Relaxed structures from a DFT study of interstitial B at the Σ5 (210)[001] symmetric tilt grain boundary in CsCl-type NiAl

They can include metastable forms and reference structures, such as a clean host or a free molecule. Learned potentials proposed many of the starting structures, and made any amorphous part.

A periodic cell (Al88BNi88), relaxed in r2SCAN with the first 24 atoms held:
177
Lattice="5.7275 6.4036 0 -5.7275 6.4036 0 0 0 28.8485" pbc="T T T"
Al -2.148 4.396 0.746
Al 0.716 4.396 0.746
Al 3.58 4.396 0.746
Al 0.716 10.8 0.746
Ni -3.58 6.177 1.605
Ni -0.716 6.177 1.605
Ni 2.148 6.177 1.605
Ni 5.012 6.177 1.605
Al 0.716 1.721 1.888
Al -2.148 8.125 1.888
Al 0.716 8.125 1.888
Al 3.58 8.125 1.888
Ni -2.148 4.043 27.233
Ni 0.716 4.044 27.233
Ni 3.58 4.043 27.233
Ni 0.716 10.447 27.233
Al -0.716 2.226 28.099
Al -3.58 8.63 28.099
Al -0.716 8.63 28.099
Al 2.148 8.63 28.099
Ni -5.012 6.721 28.502
Ni -2.148 6.721 28.502
Ni 0.716 6.721 28.502
Ni 3.58 6.721 28.502
Ni -0.716 3.607 2.633
Ni 2.149 3.607 2.634
Ni -0.716 10.013 2.631
Ni 2.148 10.012 2.631
Al -2.146 5.525 3.379
Al 0.716 5.523 3.38
Al 3.578 5.525 3.38
Al 0.716 11.93 3.378
Ni -0.72 1.098 3.92
Ni -3.577 7.501 3.92
Ni -0.713 7.501 3.915
Ni 2.144 7.501 3.915
Al -2.153 2.968 4.563
Al 0.715 2.965 4.565
Al -2.144 9.371 4.563
Al 0.716 9.374 4.562
Ni -3.58 4.863 5.245
Ni -0.717 4.853 5.249
Ni 2.147 4.854 5.249
Ni -0.716 11.267 5.245
Al -5.013 6.797 5.852
Al -2.142 6.793 5.854
Al 0.715 6.79 5.854
Al 3.572 6.794 5.854
Ni -0.727 2.291 6.465
Ni -3.571 8.694 6.464
Ni -0.709 8.695 6.465
Ni 2.138 8.695 6.465
Al -2.157 4.215 7.144
Al 0.714 4.211 7.145
Al 3.586 4.216 7.144
Al 0.714 10.624 7.144
Ni -0.713 6.134 7.785
Ni 2.141 6.134 7.785
Ni -3.579 6.153 7.777
Ni 5.006 6.154 7.777
Al 0.713 1.66 8.387
Al -2.132 8.055 8.404
Al 0.713 8.051 8.409
Al 3.559 8.056 8.404
Ni -0.73 3.572 9.036
Ni 2.156 3.572 9.036
Ni -0.707 9.986 9.052
Ni 2.132 9.986 9.052
Al -2.158 5.487 9.693
Al 0.713 5.47 9.719
Al 3.584 5.487 9.693
Al 0.713 11.899 9.693
Ni -0.716 1.02 10.313
Ni -3.587 7.424 10.314
Ni -0.694 7.38 10.358
Ni 2.119 7.38 10.358
Al -2.172 2.923 10.925
Al 0.712 2.934 10.917
Al -2.131 9.326 10.925
Al 0.712 9.312 10.948
Ni -3.608 4.807 11.633
Ni -0.758 4.821 11.64
Ni 2.183 4.821 11.642
Ni -0.696 11.211 11.634
Al -2.188 6.744 12.209
Al 3.611 6.746 12.209
Al -5.016 6.76 12.244
Al 0.712 6.694 12.384
Ni -0.758 2.258 12.759
Ni -0.715 8.639 12.786
Ni 2.138 8.64 12.785
Ni -3.548 8.66 12.759
Al 0.712 3.985 13.447
Al -2.204 4.08 13.604
Al 3.628 4.078 13.605
Al 0.712 10.493 13.634
Ni -3.618 6.041 14.057
Ni 5.043 6.04 14.058
Ni -0.973 6.073 14.124
Ni 2.397 6.071 14.122
B 0.712 5.532 14.79
Al -0.709 1.998 15.147
Al -3.594 8.401 15.148
Al -0.758 8.456 15.182
Al 2.181 8.457 15.181
Ni -5.015 6.647 16.036
Ni -2.211 6.671 16.083
Ni 3.635 6.672 16.081
Ni 0.713 6.802 16.13
Al -3.582 4.694 16.295
Al -0.721 11.098 16.296
Al -0.727 4.73 16.369
Al 2.152 4.73 16.369
Ni -2.106 2.824 17.057
Ni 0.712 2.812 17.07
Ni -2.2 9.228 17.056
Ni 0.711 9.207 17.082
Al -0.688 0.895 17.851
Al -3.615 7.298 17.852
Al -0.779 7.317 17.863
Al 2.204 7.317 17.863
Ni 0.712 11.68 18.332
Ni -2.172 5.314 18.362
Ni 3.598 5.314 18.362
Ni 0.713 5.362 18.38
Al -0.708 3.458 19.018
Al 2.134 3.458 19.017
Al -0.728 9.834 19.014
Al 2.153 9.834 19.014
Ni 0.713 1.564 19.732
Ni 0.713 7.936 19.695
Ni -2.185 7.96 19.727
Ni 3.611 7.96 19.727
Al -3.595 5.995 20.308
Al -0.732 6.006 20.314
Al 2.159 6.006 20.314
Al 5.022 5.995 20.308
Ni -2.152 4.096 20.922
Ni 0.714 4.107 20.934
Ni 3.579 4.095 20.922
Ni 0.714 10.482 20.921
Al -0.714 2.165 21.627
Al -3.586 8.568 21.627
Al -0.718 8.555 21.608
Al 2.147 8.555 21.608
Ni -5.013 6.619 22.249
Ni -2.159 6.615 22.249
Ni 0.714 6.612 22.24
Ni 3.588 6.615 22.248
Al -3.584 4.691 22.866
Al -0.721 4.697 22.872
Al 2.151 4.697 22.872
Al -0.715 11.095 22.867
Ni -2.153 2.755 23.527
Ni 0.715 2.76 23.538
Ni -2.144 9.158 23.528
Ni 0.715 9.153 23.523
Al -0.717 0.85 24.174
Al -0.717 7.249 24.169
Al 2.147 7.249 24.169
Al -3.581 7.253 24.174
Ni -2.152 5.336 24.804
Ni 0.716 5.334 24.803
Ni 3.583 5.337 24.804
Ni 0.715 11.742 24.802
Al -0.719 3.405 25.402
Al 2.15 3.405 25.402
Al -0.715 9.807 25.4
Al 2.146 9.807 25.4
Ni 0.716 1.513 26.111
Ni -2.146 7.915 26.111
Ni 0.716 7.915 26.109
Ni 3.578 7.915 26.111
Al -3.58 5.971 26.733
Al -0.716 5.97 26.732
Al 2.148 5.971 26.732
Al 5.012 5.971 26.733

A periodic cell (Al88BNi88), relaxed in r2SCAN with the first 24 atoms held:
177
Lattice="5.7275 6.4036 0 -5.7275 6.4036 0 0 0 28.8485" pbc="T T T"
Al -2.148 4.396 0.746
Al 0.716 4.396 0.746
Al 3.58 4.396 0.746
Al 0.716 10.8 0.746
Ni -3.58 6.177 1.605
Ni -0.716 6.177 1.605
Ni 2.148 6.177 1.605
Ni 5.012 6.177 1.605
Al 0.716 1.721 1.888
Al -2.148 8.125 1.888
Al 0.716 8.125 1.888
Al 3.58 8.125 1.888
Ni -2.148 4.043 27.233
Ni 0.716 4.044 27.233
Ni 3.58 4.043 27.233
Ni 0.716 10.447 27.233
Al -0.716 2.226 28.099
Al -3.58 8.63 28.099
Al -0.716 8.63 28.099
Al 2.148 8.63 28.099
Ni -5.012 6.721 28.502
Ni -2.148 6.721 28.502
Ni 0.716 6.721 28.502
Ni 3.58 6.721 28.502
Ni -0.719 3.623 2.635
Ni 2.146 3.623 2.636
Ni -0.716 10.028 2.642
Ni 2.147 10.028 2.64
Al -2.149 5.56 3.387
Al 0.712 5.558 3.39
Al 3.576 5.559 3.388
Al 0.715 11.964 3.385
Ni -0.724 1.145 3.916
Ni -0.717 7.545 3.923
Ni 2.143 7.541 3.921
Ni -3.582 7.552 3.916
Al -2.155 3.023 4.584
Al 0.707 3.028 4.58
Al -2.15 9.429 4.581
Al 0.716 9.424 4.583
Ni -3.585 4.932 5.259
Ni -0.727 4.931 5.266
Ni 2.141 4.928 5.264
Ni -0.716 11.334 5.256
Al -5.019 6.889 5.852
Al -2.157 6.884 5.866
Al 0.71 6.874 5.877
Al 3.574 6.879 5.87
Ni -0.729 2.39 6.498
Ni 2.137 2.396 6.489
Ni -0.716 8.783 6.494
Ni 2.141 8.777 6.503
Al -2.171 4.328 7.173
Al 0.698 4.339 7.177
Al 3.585 4.334 7.162
Al 0.715 10.723 7.166
Ni -3.615 6.287 7.78
Ni -0.746 6.281 7.809
Ni 2.151 6.277 7.817
Ni 5.032 6.278 7.781
Al 0.702 1.819 8.441
Al -2.175 8.21 8.432
Al 0.707 8.18 8.462
Al 3.582 8.198 8.457
Ni -0.764 3.766 9.101
Ni 2.156 3.786 9.074
Ni -0.702 10.138 9.079
Ni 2.121 10.123 9.108
Al -5.017 5.664 9.744
Al -2.235 5.669 9.703
Al 0.693 5.67 9.739
Al 3.642 5.68 9.706
Ni -0.68 1.191 10.432
Ni -0.81 7.547 10.385
Ni 2.186 7.53 10.42
Ni -3.62 7.608 10.403
Al 0.721 3.179 10.909
Al -2.179 3.058 11.018
Al -2.149 9.519 10.953
Al 0.684 9.468 10.971
Ni -0.948 5.022 11.61
Ni 2.336 5.064 11.619
Ni -3.646 4.981 11.698
Ni -0.67 11.428 11.7
Al 0.625 6.923 12.245
Al -4.986 7.046 12.4
Al -2.242 6.974 12.429
Al 3.675 6.995 12.488
B 0.692 4.677 12.674
Ni 2.067 8.746 12.805
Ni -0.802 8.852 12.799
Ni -0.525 2.748 12.883
Ni 2.084 2.73 12.856
Al 0.704 10.475 13.713
Al -2.272 4.079 13.76
Al 3.65 4.26 13.8
Ni -0.66 5.802 13.995
Ni 1.958 5.928 13.956
Ni -3.622 5.956 14.109
Ni 5.175 6.011 14.114
Al 0.76 3.893 14.635
Al -3.468 8.21 15.132
Al -0.665 8.185 15.123
Al -0.788 1.822 15.162
Al 2.114 8.206 15.159
Ni 3.561 6.412 15.943
Ni 0.712 6.312 16.026
Ni -2.121 6.443 16.007
Ni -4.979 6.494 16.076
Al -3.608 4.52 16.374
Al -0.66 10.933 16.38
Al -0.847 4.529 16.55
Al 2.291 4.538 16.584
Ni 0.738 2.701 16.952
Ni -2.226 2.583 17.091
Ni -2.054 8.99 17.094
Ni 0.713 8.993 17.066
Al -0.696 7.089 17.826
Al 2.146 7.083 17.808
Al -3.562 7.162 17.821
Al 5.012 7.152 17.796
Ni -2.21 5.185 18.428
Ni 0.716 5.151 18.434
Ni 3.666 5.189 18.432
Ni 0.729 11.608 18.407
Al -0.723 3.271 19.015
Al 2.17 3.276 19.024
Al -0.683 9.679 19.029
Al 2.131 9.677 19.024
Ni 0.72 1.402 19.714
Ni -2.134 7.796 19.705
Ni 0.726 7.775 19.701
Ni 3.581 7.791 19.686
Al -3.584 5.881 20.347
Al -0.718 5.86 20.337
Al 2.163 5.859 20.332
Al 5.032 5.881 20.346
Ni -2.156 3.957 20.928
Ni 0.721 3.951 20.92
Ni -2.126 10.361 20.933
Ni 0.724 10.365 20.941
Al -0.717 2.043 21.61
Al -3.571 8.449 21.614
Al -0.705 8.442 21.613
Al 2.154 8.44 21.61
Ni -5.006 6.524 22.277
Ni -2.142 6.524 22.262
Ni 0.722 6.518 22.259
Ni 3.585 6.521 22.26
Al -3.573 4.606 22.876
Al -0.712 4.604 22.868
Al 2.153 4.604 22.868
Al -0.711 11.01 22.877
Ni -2.146 2.681 23.527
Ni 0.719 2.681 23.521
Ni -2.14 9.086 23.529
Ni 0.722 9.085 23.526
Al -3.574 7.195 24.18
Al -0.709 7.191 24.176
Al 2.151 7.19 24.176
Al 5.012 7.193 24.18
Ni -2.143 5.286 24.802
Ni 0.719 5.282 24.801
Ni 3.581 5.283 24.802
Ni 0.72 11.692 24.803
Al -0.714 3.364 25.402
Al 2.149 3.364 25.402
Al -0.712 9.768 25.403
Al 2.15 9.768 25.403
Ni 0.718 1.488 26.112
Ni -2.144 7.892 26.111
Ni 0.719 7.891 26.111
Ni 3.58 7.892 26.112
Al -3.578 5.955 26.734
Al -0.714 5.954 26.733
Al 2.148 5.954 26.732
Al 5.012 5.955 26.733

A periodic cell (Al88BNi88), relaxed in r2SCAN with the first 24 atoms held:
177
Lattice="5.7275 6.4036 0 -5.7275 6.4036 0 0 0 28.8485" pbc="T T T"
Al -2.148 4.396 0.746
Al 0.716 4.396 0.746
Al 3.58 4.396 0.746
Al 0.716 10.8 0.746
Ni -3.58 6.177 1.605
Ni -0.716 6.177 1.605
Ni 2.148 6.177 1.605
Ni 5.012 6.177 1.605
Al 0.716 1.721 1.888
Al -2.148 8.125 1.888
Al 0.716 8.125 1.888
Al 3.58 8.125 1.888
Ni -2.148 4.043 27.233
Ni 0.716 4.044 27.233
Ni 3.58 4.043 27.233
Ni 0.716 10.447 27.233
Al -0.716 2.226 28.099
Al -3.58 8.63 28.099
Al -0.716 8.63 28.099
Al 2.148 8.63 28.099
Ni -5.012 6.721 28.502
Ni -2.148 6.721 28.502
Ni 0.716 6.721 28.502
Ni 3.58 6.721 28.502
Ni -0.716 3.609 2.632
Ni 2.148 3.609 2.632
Ni -0.716 10.013 2.636
Ni 2.148 10.014 2.636
Al -2.148 5.525 3.382
Al 0.716 5.526 3.381
Al 3.58 5.525 3.383
Al 0.716 11.929 3.384
Ni -0.717 1.098 3.917
Ni -3.58 7.502 3.917
Ni -0.716 7.503 3.918
Ni 2.147 7.503 3.918
Al -2.147 2.969 4.566
Al 0.715 2.969 4.563
Al -2.149 9.373 4.566
Al 0.715 9.373 4.569
Ni -3.578 4.859 5.258
Ni -0.713 4.859 5.252
Ni 2.143 4.859 5.252
Ni -0.719 11.263 5.259
Al -5.013 6.793 5.856
Al -2.146 6.796 5.856
Al 0.715 6.798 5.857
Al 3.576 6.796 5.856
Ni -0.715 2.292 6.462
Ni -3.584 8.696 6.463
Ni -0.719 8.699 6.47
Ni 2.148 8.699 6.47
Al -2.142 4.215 7.155
Al 0.714 4.216 7.155
Al 3.57 4.215 7.155
Al 0.714 10.616 7.157
Ni -3.574 6.138 7.777
Ni -0.712 6.148 7.788
Ni 2.139 6.148 7.788
Ni 5.002 6.138 7.777
Al 0.713 1.655 8.401
Al -2.152 8.066 8.403
Al 0.713 8.072 8.406
Al 3.579 8.066 8.402
Ni -0.71 3.586 9.07
Ni 2.136 3.586 9.07
Ni -0.734 9.987 9.071
Ni 2.161 9.988 9.071
Al -2.133 5.493 9.712
Al 0.713 5.5 9.722
Al 3.559 5.492 9.712
Al 0.712 11.882 9.683
Ni -0.733 1.004 10.313
Ni -3.571 7.408 10.314
Ni -0.713 7.437 10.332
Ni 2.139 7.437 10.332
Al -2.121 2.924 10.973
Al 0.712 2.915 10.959
Al -2.182 9.328 10.973
Al 0.712 9.35 10.957
Ni -3.547 4.809 11.646
Ni -0.757 11.212 11.647
Ni -0.693 4.811 11.677
Ni 2.118 4.811 11.677
Al -5.017 6.672 12.114
Al -2.128 6.762 12.241
Al 3.552 6.762 12.241
Al 0.712 6.783 12.273
Ni -0.728 8.7 12.8
Ni 2.152 8.7 12.8
Ni -0.66 2.223 12.89
Ni -3.648 8.626 12.889
Al -2.149 4.145 13.64
Al 3.572 4.144 13.64
Al 0.712 10.548 13.624
Al 0.712 4.164 13.678
Ni -3.582 6.117 14.048
Ni 5.004 6.118 14.05
B 0.711 1.19 14.072
Ni -0.723 6.075 14.07
Ni 2.148 6.075 14.07
Al -0.691 8.434 15.171
Al 2.113 8.434 15.17
Al -0.853 2.127 15.289
Al -3.452 8.531 15.288
Ni -2.106 6.661 16.044
Ni 0.712 6.657 16.036
Ni 3.528 6.661 16.045
Ni -5.015 6.783 15.974
Al -0.715 4.712 16.334
Al 2.139 4.711 16.333
Al -3.591 4.756 16.291
Al -0.714 11.161 16.292
Ni -2.222 2.842 17.109
Ni 0.711 2.834 17.125
Ni -2.085 9.245 17.11
Ni 0.71 9.257 17.053
Al -0.739 0.906 17.816
Al -3.565 7.309 17.816
Al -0.701 7.304 17.833
Al 2.124 7.304 17.833
Ni 0.713 11.763 18.305
Ni -2.151 5.322 18.351
Ni 0.712 5.315 18.364
Ni 3.576 5.323 18.351
Al -0.732 3.447 19.023
Al 2.157 3.447 19.023
Al -0.697 9.867 19.024
Al 2.122 9.867 19.024
Ni 0.713 1.553 19.682
Ni -2.135 7.957 19.696
Ni 0.713 7.951 19.718
Ni 3.561 7.957 19.696
Al -3.584 6.013 20.293
Al -0.721 6.003 20.306
Al 2.147 6.003 20.306
Al 5.011 6.013 20.293
Ni -2.161 4.104 20.924
Ni 0.714 4.099 20.92
Ni 3.588 4.104 20.924
Ni 0.714 10.511 20.934
Al -0.719 2.162 21.598
Al -3.581 8.565 21.598
Al -0.717 8.567 21.612
Al 2.145 8.567 21.611
Ni -5.013 6.624 22.23
Ni -2.152 6.624 22.236
Ni 0.714 6.62 22.243
Ni 3.581 6.624 22.236
Al -3.582 4.703 22.869
Al -0.719 4.7 22.864
Al 2.148 4.7 22.864
Al -0.717 11.107 22.869
Ni -2.146 2.759 23.52
Ni 0.715 2.76 23.514
Ni -2.152 9.164 23.52
Ni 0.715 9.161 23.531
Al -0.715 0.852 24.164
Al -3.583 7.256 24.164
Al -0.719 7.255 24.166
Al 2.15 7.255 24.166
Ni -2.149 5.34 24.803
Ni 0.715 5.342 24.799
Ni 3.579 5.34 24.802
Ni 0.715 11.743 24.804
Al -0.715 3.406 25.396
Al 2.146 3.406 25.396
Al -0.718 9.81 25.399
Al 2.149 9.81 25.399
Ni 0.716 1.513 26.108
Ni -2.15 7.918 26.107
Ni 0.715 7.919 26.105
Ni 3.582 7.918 26.107
Al -3.58 5.972 26.731
Al -0.716 5.973 26.731
Al 2.148 5.973 26.731
Al 5.011 5.972 26.731

A periodic cell (Al88BNi88), relaxed in r2SCAN with the first 24 atoms held:
177
Lattice="5.7275 6.4036 0 -5.7275 6.4036 0 0 0 28.8485" pbc="T T T"
Al -2.148 4.396 0.746
Al 0.716 4.396 0.746
Al 3.58 4.396 0.746
Al 0.716 10.8 0.746
Ni -3.58 6.177 1.605
Ni -0.716 6.177 1.605
Ni 2.148 6.177 1.605
Ni 5.012 6.177 1.605
Al 0.716 1.721 1.888
Al -2.148 8.125 1.888
Al 0.716 8.125 1.888
Al 3.58 8.125 1.888
Ni -2.148 4.043 27.233
Ni 0.716 4.044 27.233
Ni 3.58 4.043 27.233
Ni 0.716 10.447 27.233
Al -0.716 2.226 28.099
Al -3.58 8.63 28.099
Al -0.716 8.63 28.099
Al 2.148 8.63 28.099
Ni -5.012 6.721 28.502
Ni -2.148 6.721 28.502
Ni 0.716 6.721 28.502
Ni 3.58 6.721 28.502
Ni -0.714 3.616 2.635
Ni 2.148 3.614 2.633
Ni -0.717 10.02 2.634
Ni 2.148 10.023 2.639
Al -2.144 5.543 3.382
Al 0.72 5.541 3.385
Al 3.576 5.541 3.385
Al 0.712 11.947 3.382
Ni -0.723 1.12 3.917
Ni -3.58 7.522 3.916
Ni -0.71 7.524 3.917
Ni 2.147 7.528 3.919
Al -2.147 2.999 4.572
Al 0.716 2.993 4.574
Al -2.149 9.397 4.574
Al 0.714 9.403 4.572
Ni -3.58 4.901 5.246
Ni -0.707 4.895 5.256
Ni 2.147 4.886 5.263
Ni -0.726 11.299 5.256
Al -5.02 6.842 5.854
Al -2.141 6.841 5.853
Al 0.722 6.835 5.864
Al 3.572 6.835 5.865
Ni -0.723 2.339 6.481
Ni -3.58 8.737 6.483
Ni -0.71 8.743 6.48
Ni 2.147 8.746 6.477
Al -2.147 4.279 7.146
Al 0.712 10.683 7.146
Al 0.717 4.268 7.171
Al 3.576 4.268 7.171
Ni -3.581 6.224 7.759
Ni -0.713 6.216 7.789
Ni 2.146 6.2 7.811
Ni 5.005 6.217 7.79
Al 0.704 1.737 8.424
Al -2.14 8.141 8.424
Al 0.724 8.124 8.426
Al 3.568 8.123 8.426
Ni 2.145 10.079 9.038
Ni -0.745 3.667 9.072
Ni 2.145 3.652 9.107
Ni -0.692 10.071 9.072
Al -4.987 5.604 9.684
Al -2.176 5.603 9.684
Al 0.704 5.556 9.731
Al 3.586 5.557 9.731
Ni -0.739 1.078 10.367
Ni 2.144 7.44 10.391
Ni -3.581 7.546 10.359
Ni -0.699 7.482 10.366
Al -2.187 3.004 10.933
Al 0.748 9.409 10.933
Al 0.67 3.019 10.972
Al -2.107 9.424 10.972
Ni -3.582 4.943 11.645
Ni -0.851 4.946 11.603
Ni -0.585 11.352 11.603
Ni 2.144 4.872 11.658
Al 0.725 6.772 12.339
Al 3.563 6.772 12.34
Al -4.971 6.917 12.287
Al -2.192 6.916 12.286
Ni -0.835 2.305 12.786
Ni -0.607 8.71 12.787
Ni 2.143 8.717 12.78
Ni 2.148 2.516 12.883
Al 0.373 4.226 13.488
Al -1.81 10.636 13.489
Al -2.23 4.147 13.663
Al 0.793 10.552 13.663
Ni 2.142 5.785 14.135
Ni -3.58 6.074 14.09
Ni -0.856 6.132 14.065
Ni 5.149 6.134 14.065
B 2.145 3.808 14.423
Al 2.144 8.307 15.143
Al -0.74 1.979 15.183
Al -0.699 8.383 15.182
Al -3.583 8.285 15.274
Ni 0.694 6.566 16.026
Ni 3.594 6.566 16.024
Ni -5.032 6.59 16.08
Ni -2.132 6.59 16.08
Al -3.583 4.639 16.332
Al -0.743 4.626 16.336
Al -0.695 11.031 16.337
Al 2.145 4.615 16.433
Ni -2.17 2.727 17.075
Ni 0.658 2.713 17.145
Ni -2.097 9.116 17.146
Ni 0.729 9.132 17.075
Al -0.697 7.208 17.847
Al 2.145 7.198 17.812
Al 4.987 7.207 17.845
Al -3.582 7.22 17.858
Ni -2.157 5.242 18.372
Ni 0.697 5.219 18.361
Ni 3.592 5.219 18.361
Ni 0.721 11.646 18.372
Al -0.744 3.359 19.039
Al 2.145 3.354 19.036
Al -0.693 9.763 19.04
Al 2.145 9.763 19.021
Ni 0.699 1.469 19.72
Ni -2.136 7.873 19.721
Ni 0.731 7.857 19.709
Ni 3.559 7.857 19.708
Al -3.581 5.935 20.319
Al -0.717 5.927 20.319
Al 2.146 5.917 20.311
Al 5.009 5.926 20.319
Ni -2.159 4.031 20.936
Ni 0.709 4.021 20.933
Ni 3.583 4.021 20.933
Ni 0.724 10.434 20.936
Al -0.729 2.096 21.616
Al -3.581 8.501 21.615
Al -0.707 8.5 21.616
Al 2.146 8.499 21.618
Ni -5.015 6.571 22.248
Ni -2.147 6.571 22.248
Ni 0.718 6.56 22.25
Ni 3.575 6.56 22.25
Al -0.719 4.649 22.872
Al 2.147 4.645 22.871
Al -3.581 4.653 22.875
Al -0.715 11.052 22.872
Ni -2.151 2.717 23.532
Ni 0.713 2.715 23.526
Ni -2.146 9.119 23.526
Ni 0.717 9.121 23.532
Al -0.719 0.816 24.172
Al -3.58 7.221 24.172
Al -0.715 7.219 24.172
Al 2.147 7.218 24.173
Ni -2.148 5.312 24.805
Ni 0.715 5.309 24.802
Ni 3.579 5.308 24.803
Ni 0.715 11.715 24.805
Al -0.716 3.383 25.402
Al 2.147 3.382 25.401
Al -0.717 9.787 25.402
Al 2.148 9.788 25.404
Ni 0.715 1.498 26.109
Ni -2.148 7.901 26.109
Ni 0.716 7.903 26.111
Ni 3.579 7.903 26.11
Al -3.58 5.963 26.733
Al -0.715 5.963 26.733
Al 2.148 5.962 26.732
Al 5.011 5.962 26.733

A slab (Al88BNi88), relaxed in r2SCAN with the first 24 atoms held:
177
Lattice="5.7275 6.4036 0 -5.7275 6.4036 0 0 0 40.62" pbc="T T F"
Ni -2.148 4.039 18.481
Ni 0.717 4.04 18.481
Ni 3.581 4.039 18.481
Ni 0.717 10.443 18.481
Al -0.716 2.218 19.343
Al -3.579 8.622 19.343
Al -0.715 8.622 19.343
Al 2.149 8.622 19.343
Ni -5.011 6.712 19.749
Ni -2.147 6.712 19.749
Ni 0.717 6.712 19.749
Ni 3.58 6.712 19.749
Al -2.148 4.391 20.841
Al 0.717 4.391 20.841
Al 3.581 4.391 20.841
Al 0.717 10.795 20.841
Ni -3.579 6.17 21.699
Ni -0.716 6.17 21.699
Ni 2.149 6.17 21.699
Ni 5.013 6.17 21.699
Al 0.717 1.718 21.979
Al -2.147 8.121 21.979
Al 0.717 8.121 21.979
Al 3.58 8.121 21.979
Al -0.72 1.966 6.5
Al -3.584 8.369 6.499
Al -0.721 8.37 6.499
Al 2.143 8.37 6.5
Ni -5.016 6.617 7.21
Ni -2.152 6.617 7.21
Ni 0.711 6.618 7.209
Ni 3.575 6.618 7.21
Al -3.584 4.708 7.62
Al -0.72 4.709 7.62
Al 2.143 4.709 7.62
Al -0.721 11.112 7.62
Ni -2.152 2.815 8.291
Ni 0.712 2.816 8.292
Ni -2.153 9.219 8.291
Ni 0.711 9.219 8.291
Al -0.72 0.848 9.043
Al -3.584 7.252 9.043
Al -0.72 7.252 9.043
Al 2.144 7.252 9.043
Ni -2.151 5.291 9.627
Ni 0.713 5.291 9.627
Ni 3.577 5.291 9.627
Ni 0.713 11.694 9.627
Al -0.719 3.386 10.253
Al 2.145 3.386 10.253
Al -0.719 9.789 10.253
Al 2.145 9.789 10.253
Ni 0.713 1.476 10.948
Ni -2.151 7.879 10.949
Ni 0.713 7.879 10.948
Ni 3.577 7.879 10.948
Al -3.582 5.947 11.554
Al -0.718 5.947 11.554
Al 2.146 5.947 11.554
Al 5.01 5.947 11.554
Ni -2.15 4.029 12.176
Ni 0.714 4.029 12.177
Ni 3.578 4.029 12.177
Ni 0.714 10.433 12.176
Al -0.718 2.105 12.848
Al -3.581 8.509 12.848
Al -0.717 8.509 12.848
Al 2.146 8.509 12.848
Ni -5.012 6.575 13.493
Ni -2.148 6.575 13.492
Ni 0.715 6.574 13.493
Ni 3.579 6.575 13.492
Al -3.581 4.659 14.11
Al -0.717 4.658 14.11
Al 2.147 4.658 14.11
Al -0.716 11.062 14.11
Ni -2.148 2.73 14.76
Ni 0.716 2.729 14.76
Ni -2.148 9.133 14.76
Ni 0.716 9.133 14.76
Al -0.716 0.828 15.414
Al -3.58 7.232 15.415
Al -0.716 7.232 15.415
Al 2.148 7.232 15.415
Ni -2.148 5.319 16.038
Ni 0.716 5.319 16.038
Ni 3.58 5.319 16.038
Ni 0.716 11.723 16.038
Al -0.716 3.388 16.643
Al 2.148 3.388 16.643
Al -0.715 9.791 16.643
Al 2.148 9.791 16.643
Ni 0.716 1.502 17.354
Ni -2.147 7.905 17.354
Ni 0.716 7.905 17.355
Ni 3.58 7.905 17.354
Al -3.579 5.962 17.973
Al -0.716 5.962 17.974
Al 2.148 5.962 17.973
Al 5.012 5.962 17.974
Ni -0.715 3.608 22.73
Ni 2.149 3.608 22.73
Ni -0.714 10.013 22.733
Ni 2.149 10.014 22.732
Al -2.146 5.533 23.483
Al 0.716 5.533 23.483
Al 3.579 5.533 23.483
Al 0.717 11.938 23.483
Ni -0.716 1.112 24.013
Ni -3.579 7.516 24.014
Ni -0.715 7.516 24.012
Ni 2.147 7.516 24.011
Al -2.148 2.986 24.672
Al 0.716 2.986 24.672
Al -2.147 9.39 24.672
Al 0.716 9.391 24.672
Ni -3.578 4.885 25.365
Ni -0.714 4.881 25.364
Ni 2.146 4.881 25.364
Ni -0.718 11.289 25.365
Al -5.012 6.825 25.957
Al -2.142 6.826 25.956
Al 0.715 6.824 25.958
Al 3.573 6.826 25.956
Ni -0.718 2.326 26.583
Ni -3.578 8.729 26.583
Ni -0.712 8.732 26.583
Ni 2.142 8.732 26.583
Al -2.147 4.248 27.27
Al 0.715 4.247 27.27
Al 3.577 4.248 27.27
Al 0.715 10.653 27.271
Ni -3.57 6.183 27.877
Ni -0.711 6.183 27.894
Ni 2.14 6.183 27.893
Ni 5 6.183 27.876
Al 0.715 1.696 28.514
Al -2.137 8.108 28.515
Al 0.714 8.11 28.529
Al 3.566 8.109 28.514
Ni -0.716 3.609 29.19
Ni 2.144 3.609 29.189
Ni -0.723 10.021 29.199
Ni 2.151 10.02 29.199
Al -2.14 5.54 29.814
Al 0.714 5.542 29.82
Al 3.567 5.541 29.813
Al 0.714 11.938 29.78
Ni -0.744 1.067 30.407
Ni -3.557 7.47 30.407
Ni -0.716 7.469 30.452
Ni 2.142 7.469 30.452
Al -2.138 2.983 31.136
Al 0.713 2.983 31.119
Al -2.163 9.385 31.136
Al 0.713 9.398 31.131
Ni -3.56 4.902 31.715
Ni -0.709 4.899 31.731
Ni 2.135 4.899 31.729
Ni -0.742 11.306 31.714
Al -5.015 6.796 32.198
Al -2.153 6.889 32.394
Al 0.713 6.885 32.397
Al 3.577 6.889 32.393
Ni -0.72 8.816 33.006
Ni 2.147 8.816 33.006
Ni -0.644 2.375 33.107
Ni 2.067 2.375 33.106
Al -2.161 4.313 33.731
Al 3.586 4.312 33.73
Al 0.713 4.32 33.772
Al 0.712 10.701 33.752
Ni -0.723 6.211 34.143
Ni 2.149 6.211 34.143
Ni -3.707 6.332 34.115
Ni 5.129 6.333 34.114
B 0.712 1.386 34.192
